Relaxed structures from a DFT study of Ge on Si's site next to a vacancy of N in Si3N4 (P63/m)

They can include metastable forms and reference structures, such as a clean host or a free molecule. Learned potentials proposed many of the starting structures, and made any amorphous part.

A periodic cell (GeN95Si71, net moment 1 μB), relaxed in HSE06:
167
Lattice="0 -13.173 0 11.4082 -6.5865 0 -3.8027 6.5865 11.6245" pbc="T T T"
N 8.627 -15.347 0.734
Si 5.389 -14.692 0.724
Si 10.045 -14.351 0.741
N 5.222 -12.962 0.72
N 1.384 -11.206 0.721
N 8.98 -11.233 0.725
Si -0.208 -10.516 0.72
Si 7.409 -10.5 0.716
N 0.015 -8.802 0.733
N 4.822 -8.764 0.729
N 7.589 -8.773 0.653
Si 1.602 -8.114 0.727
Si 9.194 -8.106 0.729
Si 6.207 -7.728 0.725
N 1.422 -6.388 0.729
N 9.005 -6.383 0.728
N 5.177 -4.583 0.741
Si 3.585 -3.9 0.732
N 0.991 -2.165 0.714
N 3.791 -2.185 0.729
Si 2.402 -1.153 0.72
N 10.391 -17.591 2.176
Si 7.813 -15.846 2.184
N 6.226 -15.141 2.176
N 2.387 -13.38 2.176
N 10.011 -13.389 2.187
Si 5.189 -12.014 2.174
Si 2.213 -11.654 2.176
Si 9.817 -11.665 2.183
N 3.805 -10.979 2.174
N 6.592 -10.99 2.169
Si 4.013 -9.264 2.182
N 2.431 -8.559 2.184
N 10.018 -8.563 2.186
N 6.191 -6.788 2.179
Si 1.381 -5.433 2.18
Si 8.983 -5.433 2.177
Si 6.012 -5.059 2.184
N -0.003 -4.395 2.178
N 2.779 -4.404 2.185
N 7.604 -4.389 2.187
Si 0.198 -2.676 2.172
N 8.618 -15.348 3.64
Si 5.39 -14.688 3.626
Si 10.026 -14.334 3.641
N 5.213 -12.963 3.626
N 1.375 -11.201 3.626
N 8.98 -11.21 3.633
Si -0.212 -10.5 3.629
Si 7.397 -10.501 3.629
N 0 -8.784 3.636
N 4.821 -8.763 3.632
N 7.604 -8.784 3.614
Si 1.592 -8.107 3.634
Si 9.194 -8.105 3.636
Si 6.224 -7.743 3.627
N 1.416 -6.38 3.637
N 9.012 -6.381 3.634
N 5.172 -4.621 3.638
Si 3.59 -3.909 3.638
N 1.013 -2.177 3.625
N 3.797 -2.191 3.646
Si 2.413 -1.154 3.628
Si 5.183 -12.018 5.084
Si 2.21 -11.644 5.079
N 3.803 -10.976 5.078
N 6.59 -11.003 5.082
Si 4.013 -9.26 5.086
N 2.427 -8.554 5.088
N -1.413 -6.795 5.09
N 6.208 -6.801 5.081
Si 1.386 -5.43 5.089
Si 8.984 -5.433 5.087
Si -1.59 -5.071 5.086
Si 6.013 -5.076 5.085
N 0.002 -4.395 5.085
N 2.786 -4.4 5.097
N 7.601 -4.393 5.091
Si 0.209 -2.679 5.078
Si 7.803 -2.675 5.092
N -1.374 -1.974 5.084
N 6.214 -1.975 5.075
N 2.385 -0.201 5.08
N -1.023 2.178 5.083
N 8.596 -15.338 6.55
N 5.203 -12.969 6.533
N 1.375 -11.168 6.523
N 8.989 -11.208 6.54
Si -0.217 -10.488 6.533
Si 7.399 -10.516 6.54
N -0.011 -8.773 6.54
N 4.826 -8.761 6.534
N 7.62 -8.802 6.528
Si 1.587 -8.106 6.54
Si 9.207 -8.114 6.54
Si 6.243 -7.763 6.526
Si -1.399 -7.741 6.545
N 1.42 -6.377 6.543
N 9.025 -6.388 6.539
N 5.176 -4.646 6.543
Si 3.605 -3.913 6.549
N 1.018 -2.178 6.531
Si 5.39 -1.519 6.534
Si 2.403 -1.141 6.535
N 3.785 -2.186 6.609
Si 5.175 -12.038 8.006
N 3.808 -10.964 7.98
N 6.589 -11.016 7.992
Si 4.02 -9.253 7.991
N 2.426 -8.557 7.992
N -1.411 -6.79 7.995
N 6.242 -6.829 7.977
Si 1.389 -5.432 7.997
Si -1.582 -5.066 7.992
Si 6.052 -5.115 7.974
N 0.014 -4.388 7.996
N 2.806 -4.41 8.007
N 7.619 -4.403 7.992
Si 0.229 -2.673 7.99
Si 7.769 -2.674 8
N -1.357 -1.972 7.995
N 6.163 -2.05 7.958
N 2.334 -0.156 7.961
Si -2.408 1.149 7.993
Si 2.209 1.573 7.979
N -1.01 2.174 7.99
Si 7.399 -10.517 9.443
N -0.013 -8.773 9.446
N 4.825 -8.752 9.446
N 7.62 -8.802 9.444
Si 1.586 -8.11 9.444
Si 6.246 -7.758 9.446
Si -1.405 -7.743 9.445
N 1.421 -6.382 9.444
N 5.215 -4.792 9.446
N -2.415 -4.614 9.443
Si 3.688 -4.026 9.445
N 1.066 -2.168 9.443
Ge 5.007 -1.755 9.443
Si -2.202 -1.53 9.445
Si 2.395 -1.04 9.442
N -2.376 0.196 9.446
N 5.152 0.193 9.443
N 1.381 2.007 9.444
Si -0.215 2.685 9.445
N -2.816 4.42 9.444
Si 5.175 -12.039 10.88
N 3.807 -10.964 10.909
N 6.588 -11.016 10.893
Si 4.02 -9.253 10.901
N 2.426 -8.557 10.897
N -1.412 -6.789 10.895
N 6.242 -6.83 10.915
Si 1.389 -5.432 10.891
Si -1.582 -5.065 10.894
Si 6.052 -5.115 10.918
N 0.015 -4.387 10.889
N 2.806 -4.411 10.883
N 7.62 -4.404 10.9
Si 0.229 -2.673 10.896
Si 7.769 -2.675 10.888
N -1.357 -1.972 10.896
N 6.164 -2.05 10.928
N 2.335 -0.156 10.923
Si -2.408 1.148 10.898
Si 2.209 1.573 10.908
N -1.01 2.175 10.9

A periodic cell (GeN95Si71, charge +1), relaxed in HSE06:
167
Lattice="0 -13.173 0 11.4082 -6.5865 0 -3.8027 6.5865 11.6245" pbc="T T T"
N 8.626 -15.337 0.728
Si 5.391 -14.698 0.729
Si 10.023 -14.315 0.728
N 5.177 -12.978 0.737
N 1.398 -11.18 0.739
N 9.046 -10.93 0.728
Si 7.244 -10.554 0.731
Si -0.174 -10.458 0.73
Si 9.223 -9.005 0.725
N 7.55 -8.856 0.729
N 4.831 -8.776 0.728
N 0.009 -8.743 0.74
Si 1.607 -8.094 0.725
Si 6.218 -7.74 0.727
N 1.426 -6.373 0.721
N 5.151 -4.641 0.732
Si 3.584 -3.91 0.726
N 1.047 -2.175 0.726
N 3.805 -2.199 0.728
Si 2.444 -1.141 0.728
Si 8.992 -5.383 2.117
N 10.41 -17.577 2.163
Si 7.811 -15.83 2.176
N 6.227 -15.137 2.185
N 2.404 -13.371 2.185
N 9.956 -13.341 2.165
Si 5.143 -12.055 2.207
Si 2.213 -11.646 2.19
Si 9.851 -11.625 2.224
N 6.581 -11.074 2.205
N 3.804 -10.975 2.195
Si 4.013 -9.262 2.186
N 10.048 -8.629 2.165
N 2.436 -8.548 2.179
N 6.24 -6.795 2.171
Si 1.402 -5.439 2.178
Si 6.006 -5.067 2.175
N 0.025 -4.388 2.176
N 2.78 -4.401 2.182
N 7.595 -4.378 2.174
Si 0.275 -2.677 2.191
N 8.621 -15.341 3.628
Si 5.394 -14.703 3.649
Si 10.016 -14.314 3.631
N 1.377 -11.195 3.64
N 8.984 -11.19 3.644
Si -0.206 -10.491 3.633
N -0.009 -8.769 3.617
N 4.83 -8.763 3.632
N 7.607 -8.798 3.606
Si 1.591 -8.105 3.631
Si 9.196 -8.111 3.599
Si 6.233 -7.746 3.632
N 1.404 -6.38 3.629
N 9.03 -6.384 3.557
N 5.173 -4.631 3.628
Si 3.592 -3.915 3.636
N 1.03 -2.158 3.641
N 3.805 -2.203 3.638
Si 2.441 -1.144 3.642
N 5.19 -12.983 3.663
Si 7.387 -10.513 3.654
Si 8.99 -5.439 5.048
Si 5.176 -12.028 5.119
Si 2.213 -11.65 5.095
N 3.805 -10.976 5.099
N 6.585 -11.009 5.1
Si 4.016 -9.261 5.09
N 2.429 -8.558 5.081
N -1.413 -6.784 5.084
N 6.21 -6.798 5.082
Si 1.377 -5.432 5.085
Si -1.59 -5.06 5.104
Si 6.018 -5.072 5.079
N -0.001 -4.383 5.081
N 2.781 -4.414 5.084
N 7.61 -4.397 5.063
Si 0.208 -2.665 5.087
Si 7.817 -2.678 5.084
N -1.379 -1.959 5.062
N 6.23 -1.978 5.098
N 2.403 -0.201 5.094
N -1.018 2.171 5.073
N 8.624 -15.348 6.536
N 1.374 -11.207 6.546
N 8.978 -11.197 6.547
Si -0.212 -10.502 6.533
N -0.002 -8.785 6.529
N 4.822 -8.764 6.543
N 7.604 -8.787 6.537
Si 1.592 -8.112 6.536
Si 9.195 -8.108 6.525
Si -1.38 -7.74 6.537
Si 6.225 -7.745 6.54
N 1.4 -6.386 6.532
N 9.012 -6.382 6.51
N 5.178 -4.621 6.528
Si 3.591 -3.917 6.535
N 1.016 -2.169 6.539
Si 2.426 -1.155 6.545
N 5.216 -12.972 6.576
Si 7.387 -10.503 6.558
N 3.802 -2.202 6.55
Si 5.395 -1.524 6.556
N 3.807 -10.988 8.019
N 6.584 -10.997 8.015
Si 4.016 -9.271 7.999
N 2.429 -8.565 7.989
N -1.406 -6.785 7.987
N 6.196 -6.788 7.991
Si 1.368 -5.439 7.984
Si -1.591 -5.059 7.997
Si 6.018 -5.065 7.975
N 0.001 -4.385 7.99
N 2.784 -4.431 7.987
N 7.607 -4.391 7.987
Si 0.211 -2.669 7.991
Si 7.817 -2.675 7.986
N -1.376 -1.966 7.983
N 6.225 -1.991 8.007
N 2.404 -0.213 8.001
Si -2.422 1.152 7.971
Si 2.214 1.514 7.999
N -1.026 2.176 7.981
Si 5.189 -12.034 8.052
N -0.001 -8.787 9.44
Si 1.589 -8.115 9.438
Si -1.366 -7.729 9.438
Si 6.212 -7.73 9.447
N 1.378 -6.395 9.432
N -2.424 -4.602 9.447
N 5.182 -4.612 9.435
Si 3.583 -3.938 9.435
N 1.025 -2.175 9.449
Si -2.213 -1.518 9.437
Si 2.435 -1.161 9.45
N -2.392 0.208 9.432
N 1.355 1.95 9.444
Si -0.217 2.673 9.434
N -2.773 4.425 9.434
Si 7.394 -10.489 9.461
N 4.817 -8.752 9.451
N 7.598 -8.764 9.457
N 3.799 -2.227 9.478
Si 5.391 -1.547 9.466
N 5.233 0.159 9.491
N 6.636 -10.961 10.931
N 3.744 -10.942 10.915
Si 4.003 -9.252 10.901
N 2.424 -8.534 10.899
N -1.403 -6.783 10.898
N 6.158 -6.757 10.915
Si 1.335 -5.47 10.891
Si -1.597 -5.057 10.9
Si 6.051 -5.041 10.855
N 2.777 -4.495 10.885
N -0.003 -4.388 10.899
N 7.633 -4.391 10.897
Si 0.208 -2.675 10.894
N 6.244 -2.054 10.909
N -1.37 -1.962 10.894
N 2.434 -0.207 10.91
Si -2.398 1.145 10.887
Si 2.191 1.526 10.899
N -1.022 2.186 10.892
Si -3.528 3.906 10.884
Ge 5.182 1.084 11.136

A periodic cell (GeN95Si71, charge +3), relaxed in HSE06:
167
Lattice="0 -13.173 0 11.4082 -6.5865 0 -3.8027 6.5865 11.6245" pbc="T T T"
N 8.596 -15.325 0.727
Ge 6.018 -14.402 0.726
Si 10.033 -14.317 0.727
Si 1.838 -13.923 0.727
N 5.176 -12.874 0.725
N 1.354 -11.236 0.727
N 8.954 -11.221 0.726
Si -0.23 -10.49 0.728
Si 7.383 -10.491 0.724
N -0.004 -8.779 0.729
N 7.603 -8.785 0.723
N 4.817 -8.731 0.724
Si 1.591 -8.118 0.725
Si 9.191 -8.126 0.727
Si 6.237 -7.741 0.724
N 1.447 -6.374 0.725
N 9.053 -6.403 0.728
N 5.195 -4.669 0.725
Si 3.541 -4.613 0.725
N 0.963 -2.156 0.727
N 10.385 -17.573 2.184
Si 7.913 -15.916 2.227
N 10.004 -13.381 2.183
N 2.32 -13.323 2.197
Si 5.167 -11.951 2.223
Si 9.782 -11.661 2.183
Si 2.207 -11.559 2.214
N 6.585 -10.987 2.185
N 3.795 -10.936 2.179
Si 4.019 -9.217 2.182
N 2.42 -8.555 2.177
N 10.021 -8.568 2.186
N 6.206 -6.8 2.182
Si 1.303 -5.471 2.209
Si 9.019 -5.468 2.184
Si 6.061 -5.092 2.214
N 2.776 -4.493 2.193
N -0.025 -4.399 2.165
N 7.636 -4.425 2.168
Si 0.168 -2.7 2.214
N 6.33 -15.162 2.27
N 3.803 -2.193 3.488
N 5.187 -12.958 3.625
N 8.974 -11.209 3.637
Si 7.396 -10.494 3.646
N 0.004 -8.78 3.638
N 7.605 -8.783 3.637
N 4.82 -8.749 3.634
Si 1.591 -8.12 3.644
Si 9.193 -8.113 3.648
Si 6.231 -7.745 3.644
N 1.383 -6.397 3.645
N 9.031 -6.389 3.64
N 5.197 -4.605 3.624
Si 3.614 -3.916 3.626
N 1.022 -2.199 3.624
Si 2.406 -1.167 3.627
N 8.673 -15.375 3.66
Si 5.39 -14.676 3.654
Si 10.048 -14.32 3.652
N 1.367 -11.17 3.65
Si -0.227 -10.484 3.651
Si 5.181 -12.013 5.1
Si 2.21 -11.651 5.092
N 3.8 -10.978 5.081
N 6.583 -10.999 5.087
Si 4.015 -9.26 5.086
N 2.429 -8.559 5.087
N -1.403 -6.79 5.098
N 6.202 -6.788 5.085
Si 1.381 -5.429 5.089
Si 8.99 -5.433 5.091
Si -1.592 -5.066 5.091
Si 6.021 -5.068 5.096
N 0.002 -4.392 5.078
N 2.791 -4.405 5.063
N 7.608 -4.389 5.081
Si 0.208 -2.679 5.096
Si 7.822 -2.676 5.1
N -1.371 -1.976 5.088
N 6.229 -1.966 5.084
N 2.395 -0.212 5.065
N -1.022 2.181 5.098
N 8.626 -15.344 6.547
N 5.207 -12.97 6.54
N 1.373 -11.207 6.541
N 8.979 -11.207 6.538
Si -0.21 -10.498 6.548
Si 7.394 -10.498 6.539
N 4.822 -8.759 6.532
N 7.607 -8.782 6.54
Si 1.594 -8.104 6.534
Si 9.198 -8.107 6.539
Si -1.38 -7.74 6.549
Si 6.228 -7.741 6.536
N 1.414 -6.379 6.535
N 9.022 -6.38 6.539
N 5.178 -4.612 6.536
Si 3.594 -3.911 6.528
N 1.025 -2.178 6.536
N 3.804 -2.195 6.5
Si 5.395 -1.519 6.541
Si 2.423 -1.155 6.529
N 0.002 -8.78 6.575
Si 5.185 -12.02 7.99
N 3.804 -10.977 7.998
N 6.584 -10.999 7.988
Si 4.02 -9.263 7.976
N 2.425 -8.554 7.991
N -1.405 -6.797 8.014
N 6.198 -6.787 7.986
Si 1.38 -5.424 7.977
Si -1.592 -5.063 7.984
Si 6.013 -5.066 7.986
N -0.001 -4.39 7.994
N 2.782 -4.408 7.98
N 7.607 -4.391 7.998
Si 0.213 -2.673 7.986
Si 7.813 -2.679 7.985
N -1.37 -1.971 7.989
N 6.231 -1.977 7.99
N 2.4 -0.204 7.982
Si -2.422 1.155 7.984
Si 2.219 1.517 7.98
N -1.013 2.184 8.013
Si 7.379 -10.485 9.431
N 4.87 -8.789 9.418
N 7.61 -8.78 9.449
Si 1.587 -8.09 9.422
Si 6.246 -7.734 9.428
N 1.387 -6.371 9.449
N -2.435 -4.583 9.428
N 5.171 -4.62 9.44
Si 3.594 -3.907 9.426
N 1.019 -2.164 9.439
N 3.802 -2.197 9.427
Si -2.211 -1.534 9.431
Si 5.389 -1.526 9.431
Si 2.427 -1.159 9.427
N -2.42 0.19 9.429
N 5.225 0.197 9.441
Si -0.189 2.671 9.449
Si -1.396 -7.753 9.451
N 1.393 1.979 9.451
N -2.782 4.39 9.456
N 0 -8.78 9.589
N 2.527 -8.576 10.806
Si 5.216 -12.055 10.896
N 3.833 -11.012 10.91
N 6.582 -10.988 10.898
Si 4.111 -9.33 10.851
N 6.2 -6.794 10.897
N -1.481 -6.736 10.882
Si 1.365 -5.364 10.852
Si 5.979 -5.075 10.894
Si -1.595 -4.973 10.864
N 2.783 -4.4 10.886
N 7.58 -4.399 10.911
N -0.007 -4.349 10.897
Si 7.773 -2.7 10.865
Si 0.216 -2.63 10.891
N -1.382 -1.968 10.898
N 6.217 -1.981 10.892
N 2.404 -0.215 10.889
Si -2.499 1.115 10.865
Si 2.258 1.494 10.861
N -1.028 2.094 10.882

A periodic cell (GeN95Si71, charge -3), relaxed in HSE06:
167
Lattice="0 -13.173 0 11.4082 -6.5865 0 -3.8027 6.5865 11.6245" pbc="T T T"
N 8.636 -15.353 0.714
Si 5.306 -14.72 0.72
Si 10.028 -14.32 0.72
N 5.254 -12.962 0.725
N 8.994 -11.202 0.723
N 1.43 -11.136 0.728
Si -0.175 -10.51 0.727
Si 7.405 -10.504 0.725
N -0.001 -8.779 0.726
N 7.618 -8.79 0.729
N 4.828 -8.726 0.738
Si 1.589 -8.098 0.732
Si 9.237 -8.136 0.725
Si 6.255 -7.739 0.733
N 1.393 -6.378 0.727
N 9.003 -6.398 0.725
N 5.18 -4.713 0.727
Si 3.617 -3.869 0.725
N 3.847 -2.266 0.719
Ge 1.031 -0.935 0.726
N 10.408 -17.592 2.18
Si 7.807 -15.842 2.159
N 6.249 -15.124 2.174
N 9.995 -13.365 2.168
Si 5.175 -12.026 2.166
Si 2.24 -11.662 2.2
Si 9.844 -11.623 2.179
N 6.593 -10.995 2.18
N 3.828 -10.944 2.189
Si 4.021 -9.244 2.183
N 9.995 -8.636 2.206
N 2.437 -8.53 2.185
N 6.233 -6.803 2.198
Si 1.387 -5.421 2.182
Si 9.002 -5.442 2.173
Si 6.022 -5.078 2.172
N 0.021 -4.382 2.219
N 2.798 -4.44 2.18
N 7.619 -4.395 2.174
Si 0.303 -2.615 2.232
N 2.408 -13.309 2.28
N 8.632 -15.352 3.607
Si 5.388 -14.694 3.606
Si 10.023 -14.317 3.614
N 5.237 -12.961 3.635
N 8.98 -11.208 3.636
Si -0.198 -10.488 3.634
Si 7.397 -10.505 3.631
N -0.006 -8.768 3.624
N 4.82 -8.742 3.643
Si 1.59 -8.103 3.636
Si 9.202 -8.13 3.635
Si 6.235 -7.743 3.644
N 1.404 -6.382 3.641
N 9.028 -6.393 3.633
N 5.181 -4.621 3.626
Si 3.589 -3.895 3.614
Si 2.423 -1.128 3.612
N 1.398 -11.12 3.658
N 7.601 -8.789 3.665
N 3.808 -2.192 3.664
N 1.042 -2.184 3.765
Si 7.813 -2.674 5.047
Si 5.185 -12.02 5.079
Si 2.214 -11.654 5.086
N 3.81 -10.972 5.094
N 6.588 -10.995 5.09
Si 4.013 -9.259 5.086
N 2.433 -8.545 5.091
N -1.415 -6.79 5.067
N 6.202 -6.788 5.095
Si 1.383 -5.43 5.088
Si 8.993 -5.435 5.079
Si -1.591 -5.066 5.086
Si 6.013 -5.061 5.075
N -0.002 -4.398 5.123
N 2.792 -4.422 5.082
N 7.609 -4.394 5.065
Si 0.213 -2.678 5.143
N -1.384 -1.983 5.11
N 6.229 -1.973 5.069
N 2.401 -0.196 5.122
N -1.012 2.171 5.085
N 8.624 -15.353 6.481
N 5.222 -12.968 6.536
N 1.383 -11.193 6.549
N 8.98 -11.198 6.536
Si -0.205 -10.498 6.542
Si 7.398 -10.498 6.541
N 0 -8.782 6.517
N 4.823 -8.759 6.539
Si 1.59 -8.106 6.544
Si 9.196 -8.106 6.55
Si -1.385 -7.739 6.522
Si 6.224 -7.739 6.544
N 1.415 -6.381 6.542
N 9.016 -6.381 6.536
N 5.176 -4.615 6.53
Si 3.588 -3.909 6.531
N 3.796 -2.195 6.54
Si 5.389 -1.525 6.52
Si 2.417 -1.148 6.548
N 7.602 -8.78 6.556
N 1.015 -2.172 6.594
N -1.403 -6.786 7.949
Si 7.818 -2.676 7.933
Si 5.19 -12.024 7.993
N 3.81 -10.979 7.992
N 6.588 -10.995 7.994
Si 4.014 -9.261 7.993
N 2.434 -8.554 7.99
N 6.188 -6.788 7.991
Si 1.38 -5.433 7.998
Si -1.591 -5.072 7.997
Si 6.015 -5.061 7.983
N 0.003 -4.388 8.004
N 2.786 -4.414 7.985
N 7.604 -4.397 7.951
Si 0.207 -2.674 8.027
N -1.377 -1.962 8.004
N 6.221 -1.984 7.964
N 2.403 -0.2 8.004
Si -2.417 1.159 7.991
Si 2.213 1.524 8.002
N -1.006 2.162 7.991
N -2.759 4.4 9.311
Si 7.405 -10.487 9.446
N 0.009 -8.779 9.399
N 4.829 -8.765 9.439
Si 6.219 -7.729 9.45
N 1.435 -6.376 9.441
N 5.178 -4.621 9.433
N -2.409 -4.537 9.424
Si 3.592 -3.918 9.443
N 3.797 -2.204 9.42
Si 5.399 -1.545 9.438
Si 2.432 -1.156 9.448
N -2.401 0.206 9.438
N 5.228 0.194 9.44
N 7.596 -8.767 9.452
Si 1.59 -8.107 9.457
Si -1.377 -7.716 9.46
N 1.016 -2.154 9.464
Si -2.215 -1.515 9.455
N 1.383 1.968 9.453
Si -0.21 2.691 9.46
N -1.392 -6.724 10.792
Si -3.499 3.972 10.844
Si 5.199 -12.029 10.901
N 3.818 -10.981 10.89
N 6.604 -11.003 10.899
Si 4.005 -9.256 10.894
N 2.448 -8.537 10.89
N 6.19 -6.778 10.895
Si 1.371 -5.44 10.909
Si -1.563 -5.077 10.88
Si 6.041 -5.035 10.891
N 0.024 -4.358 10.9
N 2.79 -4.41 10.895
N 7.626 -4.382 10.856
Si 0.217 -2.658 10.917
N 6.192 -2.049 10.868
N -1.367 -1.944 10.905
N 2.431 -0.216 10.895
Si -2.416 1.167 10.897
Si 2.221 1.509 10.907
N -1.003 2.146 10.894

A periodic cell (GeN95Si71, charge -2, net moment 1 μB), relaxed in HSE06:
167
Lattice="0 -13.173 0 11.4082 -6.5865 0 -3.8027 6.5865 11.6245" pbc="T T T"
N 8.598 -15.329 0.711
Si 5.232 -14.715 0.72
Si 10.017 -14.325 0.715
N 5.198 -12.974 0.726
N 1.396 -11.203 0.727
N 9.008 -11.185 0.72
Si -0.186 -10.516 0.725
Si 7.412 -10.499 0.725
N -0.011 -8.788 0.724
N 7.651 -8.783 0.73
N 4.84 -8.728 0.741
Si 1.581 -8.11 0.732
Si 9.274 -8.122 0.724
Si 6.269 -7.74 0.738
N 1.387 -6.389 0.728
N 9.027 -6.387 0.723
N 5.173 -4.643 0.729
Si 3.576 -3.94 0.727
N 3.668 -2.254 0.722
Ge 1.83 -1.429 0.724
Si 7.769 -15.834 2.145
N 10.397 -17.588 2.179
N 6.166 -15.166 2.15
N 9.992 -13.366 2.158
Si 5.163 -12.022 2.171
Si 2.23 -11.668 2.203
Si 9.846 -11.627 2.177
N 6.591 -11.001 2.172
N 3.817 -10.942 2.184
Si 4.023 -9.242 2.185
N 10.106 -8.554 2.185
N 2.43 -8.541 2.185
N 6.228 -6.791 2.191
Si 1.374 -5.448 2.191
Si 8.992 -5.433 2.173
Si 6.014 -5.069 2.18
N 2.798 -4.473 2.192
N 0.025 -4.392 2.232
N 7.605 -4.387 2.166
Si 0.37 -2.643 2.248
N 2.456 -13.312 2.324
N 8.594 -15.331 3.586
Si 5.368 -14.697 3.616
Si 10.008 -14.319 3.6
N 5.239 -12.965 3.633
N 8.985 -11.196 3.626
Si -0.208 -10.493 3.633
Si 7.4 -10.499 3.622
N -0.021 -8.774 3.622
N 7.628 -8.783 3.63
N 4.83 -8.742 3.642
Si 1.58 -8.115 3.638
Si 9.237 -8.117 3.621
Si 6.249 -7.741 3.64
N 1.397 -6.395 3.649
N 9.022 -6.386 3.628
N 5.173 -4.626 3.632
Si 3.582 -3.911 3.634
N 1.386 -11.139 3.657
N 3.792 -2.203 3.664
Si 2.421 -1.124 3.671
N 1.041 -2.174 3.792
N -1.423 -6.788 5.049
Si 7.799 -2.674 5.035
Si 5.187 -12.017 5.078
Si 2.214 -11.648 5.092
N 3.81 -10.971 5.089
N 6.588 -10.988 5.08
Si 4.014 -9.257 5.085
N 2.427 -8.555 5.09
N 6.205 -6.792 5.093
Si 1.376 -5.437 5.095
Si 8.985 -5.436 5.077
Si -1.594 -5.063 5.08
Si 6.01 -5.067 5.08
N -0.004 -4.399 5.129
N 2.785 -4.428 5.093
N 7.602 -4.394 5.057
N -1.382 -1.979 5.108
N 6.213 -1.979 5.068
N -1.022 2.171 5.084
Si 0.208 -2.68 5.162
N 2.403 -0.19 5.152
N 8.617 -15.353 6.462
N 5.221 -12.966 6.533
N 8.977 -11.193 6.529
Si -0.212 -10.501 6.537
Si 7.394 -10.496 6.535
N -0.009 -8.784 6.513
N 4.815 -8.756 6.543
N 7.597 -8.779 6.549
Si 1.583 -8.11 6.542
Si 9.191 -8.109 6.547
Si -1.392 -7.74 6.496
Si 6.22 -7.739 6.545
N 1.414 -6.385 6.548
N 9.009 -6.384 6.532
N 5.172 -4.618 6.532
Si 3.585 -3.911 6.54
Si 5.382 -1.522 6.524
N 1.378 -11.193 6.552
N 1.013 -2.172 6.609
N 3.792 -2.197 6.55
Si 2.414 -1.151 6.572
N -1.404 -6.78 7.917
N 7.601 -4.399 7.945
Si 7.812 -2.679 7.911
Si 5.185 -12.021 7.989
N 3.805 -10.977 7.993
N 6.581 -10.991 7.987
Si 4.003 -9.259 7.993
N 2.419 -8.563 7.992
N 6.181 -6.79 7.993
Si 1.381 -5.433 8.001
Si -1.593 -5.065 7.988
Si 6.011 -5.062 7.985
N 0.003 -4.388 8.013
N 2.786 -4.409 7.997
Si 0.207 -2.674 8.039
N -1.382 -1.971 8.005
N 6.222 -1.979 7.964
N 2.409 -0.2 8.022
Si -2.426 1.151 7.986
Si 2.211 1.522 8.002
N -1.015 2.156 7.985
N -2.76 4.41 9.281
Si 7.396 -10.491 9.441
N -0.008 -8.79 9.402
N 7.583 -8.772 9.449
Si 1.57 -8.111 9.447
Si -1.379 -7.712 9.399
N 1.437 -6.381 9.444
N -2.421 -4.556 9.422
N 5.182 -4.611 9.439
N -2.408 0.193 9.431
N 5.223 0.202 9.44
Si -0.217 2.675 9.444
N 4.791 -8.744 9.45
Si 6.205 -7.732 9.45
Si 3.595 -3.913 9.453
N 1.027 -2.155 9.474
N 3.824 -2.198 9.458
Si -2.225 -1.527 9.452
Si 5.433 -1.53 9.451
Si 2.445 -1.154 9.465
N 1.375 1.965 9.451
N -1.346 -6.727 10.746
N 7.63 -4.391 10.843
Si -3.434 3.944 10.825
Si 5.19 -12.019 10.897
N 3.804 -10.973 10.895
N 6.593 -10.999 10.894
Si 3.968 -9.247 10.899
N 2.366 -8.58 10.912
N 6.188 -6.78 10.895
Si 1.36 -5.437 10.905
Si -1.574 -5.084 10.875
Si 6.043 -5.04 10.888
N 0.013 -4.357 10.908
N 2.788 -4.416 10.904
Si 0.218 -2.657 10.923
N -1.375 -1.955 10.906
N 6.302 -1.967 10.887
N 2.427 -0.203 10.911
Si -2.428 1.14 10.889
Si 2.213 1.519 10.903
N -1.003 2.113 10.885
